Relaxed structures: Fr2Ga3

In Fr2Ga3, one Ga atom in 18 (5-fold site) was replaced by Zn, In or Sn. All runs used one cell of 30 atoms, in which the atoms and the lattice relaxed.

Fr2Ga3 (Fmmm), relaxed in r2SCAN:
{"group": "Fmmm", "cell": {"a": 8.819, "b": 8.819, "c": 17.63}, "sites": [["Fr", "8f", 0.25, 0.25, 0.25], ["Fr", "8i", 0, 0, 0.392], ["Ga", "8i", 0, 0, 0.1161], ["Ga", "16o", 0.1461, 0.1459, 0]]}

Fr2Ga3 (Fmmm), relaxed in PBEsol:
{"group": "Fmmm", "cell": {"a": 8.761, "b": 8.765, "c": 16.935}, "sites": [["Fr", "8f", 0.25, 0.25, 0.25], ["Fr", "8i", 0, 0, 0.3905], ["Ga", "8i", 0, 0, 0.1207], ["Ga", "16o", 0.1468, 0.1468, 0]]}

Zn substituting for Ga (5-fold site) in Fr2Ga3 (Fmmm), 1 in 18, relaxed in r2SCAN:
30
Lattice="-6.2975 -6.2536 0 3.1488 3.1268 8.6567 -6.3079 12.5176 0" pbc="T T T"
Ga -6.315 -4.414 0
Ga -6.27 -1.834 0
Ga -8.167 -0.004 0
Zn -4.414 0 0
Ga -1.876 -0.001 0
Ga -6.279 1.832 0
Ga -6.324 4.414 0
Ga -4.466 6.248 0
Ga -10.753 6.276 0
Ga -8.155 6.272 0
Ga -6.302 8.101 0
Ga -6.306 10.693 0
Fr -3.144 -3.105 1.883
Ga -6.283 -0.001 1.949
Fr -9.456 3.122 1.882
Fr -3.156 3.12 1.878
Ga -0.005 0.006 1.987
Ga -6.309 6.258 1.997
Fr -6.311 3.117 4.306
Fr 0 3.143 4.291
Fr -9.457 6.266 4.331
Fr -6.308 9.393 4.326
Fr -3.149 0.016 4.366
Fr -3.163 6.243 4.351
Ga -3.153 -3.121 6.669
Ga -3.134 3.126 6.707
Ga -3.16 9.385 6.66
Fr 0.004 0.022 6.774
Fr -6.308 6.248 6.775
Fr -0.008 6.247 6.779

Zn substituting for Ga (5-fold site) in Fr2Ga3 (Fmmm), 1 in 18, relaxed in PBEsol:
30
Lattice="-6.2452 -6.2107 0 3.1226 3.1054 8.3266 -6.2588 12.4352 0" pbc="T T T"
Ga -6.268 -4.376 0
Ga -6.214 -1.824 0
Ga -8.104 0 0
Zn -4.378 0.001 0
Ga -1.876 0 0
Ga -6.221 1.825 0
Ga -6.269 4.378 0
Ga -10.663 6.234 0
Ga -8.098 6.228 0
Ga -4.421 6.209 0
Ga -6.252 8.055 0
Ga -6.265 10.615 0
Fr -3.124 -3.096 1.837
Fr -9.376 3.109 1.836
Fr -3.127 3.106 1.834
Ga -6.229 0 1.958
Ga -0.008 0.006 1.989
Ga -6.26 6.217 1.999
Fr -0.002 3.117 4.15
Fr -3.124 0.012 4.177
Fr -6.254 3.104 4.156
Fr -9.382 6.223 4.166
Fr -3.132 6.209 4.171
Fr -6.259 9.329 4.161
Ga -3.131 -3.099 6.337
Ga -3.138 9.323 6.328
Ga -3.107 3.106 6.369
Fr -0.001 0.009 6.489
Fr -6.253 6.214 6.491
Fr -0.004 6.211 6.493

In substituting for Ga (5-fold site) in Fr2Ga3 (Fmmm), 1 in 18, relaxed in r2SCAN:
30
Lattice="-6.33 -6.2741 0 3.165 3.137 8.7361 -6.3315 12.5496 0" pbc="T T T"
Ga -6.291 -4.44 0
Ga -6.385 -1.857 0
Ga -8.208 0.003 0
In -4.422 0.013 0
Ga -1.718 -0.008 0
Ga -6.407 1.865 0
Ga -6.356 4.456 0
Ga -10.787 6.277 0
Ga -8.168 6.282 0
Ga -4.509 6.263 0
Ga -6.328 8.1 0
Ga -6.277 10.705 0
Fr -9.523 3.121 1.899
Fr -3.142 3.192 1.91
Fr -9.47 9.376 1.906
Ga -6.333 6.289 2.048
Ga -6.446 -0.019 2.077
Ga -6.278 12.551 2.054
Fr -3.16 0.003 4.334
Fr -6.361 3.146 4.285
Fr 0.005 3.14 4.402
Fr -9.487 6.263 4.375
Fr -6.322 9.4 4.361
Fr -3.196 6.283 4.451
Ga -3.281 3.118 6.66
Ga -9.443 9.414 6.682
Ga -3.168 9.426 6.689
Fr -6.358 6.258 6.837
Fr 0.023 6.33 6.826
Fr -6.305 12.513 6.831

In substituting for Ga (5-fold site) in Fr2Ga3 (Fmmm), 1 in 18, relaxed in PBEsol:
30
Lattice="-6.2895 -6.2392 0 3.1447 3.1196 8.3784 -6.2965 12.4854 0" pbc="T T T"
Ga -6.247 -4.405 0
Ga -6.361 -1.854 0
Ga -8.178 0 0
In -4.393 0.003 0
Ga -1.718 -0.01 0
Ga -6.374 1.859 0
Ga -6.318 4.422 0
Ga -4.472 6.232 0
Ga -10.708 6.253 0
Ga -8.128 6.257 0
Ga -6.283 8.072 0
Ga -6.232 10.643 0
Fr -9.45 3.124 1.849
Fr -3.146 3.152 1.859
Fr -9.408 9.339 1.856
Ga -6.301 6.251 2.042
Ga -6.398 -0.004 2.068
Ga -6.245 12.483 2.05
Fr -3.145 0.002 4.183
Fr -6.325 3.13 4.157
Fr 0 3.121 4.195
Fr -9.423 6.24 4.197
Fr -3.18 6.25 4.222
Fr -6.278 9.359 4.181
Ga -3.254 3.116 6.311
Ga -9.389 9.363 6.328
Ga -3.157 9.37 6.336
Fr -6.305 6.243 6.53
Fr -0.001 6.271 6.519
Fr -6.263 12.458 6.522

Sn substituting for Ga (5-fold site) in Fr2Ga3 (Fmmm), 1 in 18, relaxed in r2SCAN:
30
Lattice="-6.4858 -6.2792 0 3.2429 3.1396 8.635 -6.4802 12.5528 0" pbc="T T T"
Ga -6.426 -4.454 0
Ga -6.587 -1.874 0
Ga -8.405 0.004 0
Sn -4.596 0.01 0
Ga -1.714 -0.021 0
Ga -6.609 1.88 0
Ga -6.492 4.467 0
Ga -11.054 6.269 0
Ga -8.329 6.284 0
Ga -4.63 6.272 0
Ga -6.467 8.101 0
Ga -6.406 10.699 0
Fr -9.743 3.151 1.882
Fr -3.23 3.175 1.891
Fr -9.695 9.362 1.881
Ga -6.476 6.282 2.046
Ga -6.631 -0.015 2.07
Ga -6.401 12.56 2.055
Fr -3.234 -0.018 4.278
Fr -6.509 3.161 4.263
Fr -6.463 9.407 4.271
Fr 0.008 3.122 4.357
Fr -9.706 6.268 4.364
Fr -3.266 6.301 4.372
Ga -3.388 3.125 6.565
Ga -9.643 9.42 6.58
Ga -3.233 9.421 6.589
Fr 0.013 6.314 6.744
Fr -6.5 6.291 6.753
Fr -6.452 12.502 6.754

Sn substituting for Ga (5-fold site) in Fr2Ga3 (Fmmm), 1 in 18, relaxed in PBEsol:
30
Lattice="-6.3054 -6.2748 0 3.1527 3.1374 8.4113 -6.3029 12.5471 0" pbc="T T T"
Ga -6.241 -4.444 0
Ga -6.415 -1.878 0
Ga -8.182 0.008 0
Sn -4.445 0.001 0
Ga -1.691 -0.012 0
Ga -6.426 1.887 0
Ga -6.303 4.465 0
Ga -10.733 6.259 0
Ga -8.129 6.281 0
Ga -4.474 6.275 0
Ga -6.295 8.099 0
Ga -6.233 10.686 0
Fr -9.469 3.149 1.851
Fr -3.158 3.16 1.861
Fr -9.421 9.374 1.852
Ga -6.417 -0.001 2.109
Ga -6.302 6.279 2.07
Ga -6.244 12.542 2.083
Fr -3.148 -0.017 4.186
Fr 0.005 3.121 4.226
Fr -6.33 3.158 4.198
Fr -9.438 6.268 4.215
Fr -3.177 6.296 4.213
Fr -6.285 9.406 4.196
Ga -3.265 3.137 6.302
Ga -9.397 9.405 6.328
Ga -3.15 9.417 6.342
Fr -6.317 6.286 6.561
Fr -0.006 6.298 6.551
Fr -6.268 12.512 6.559
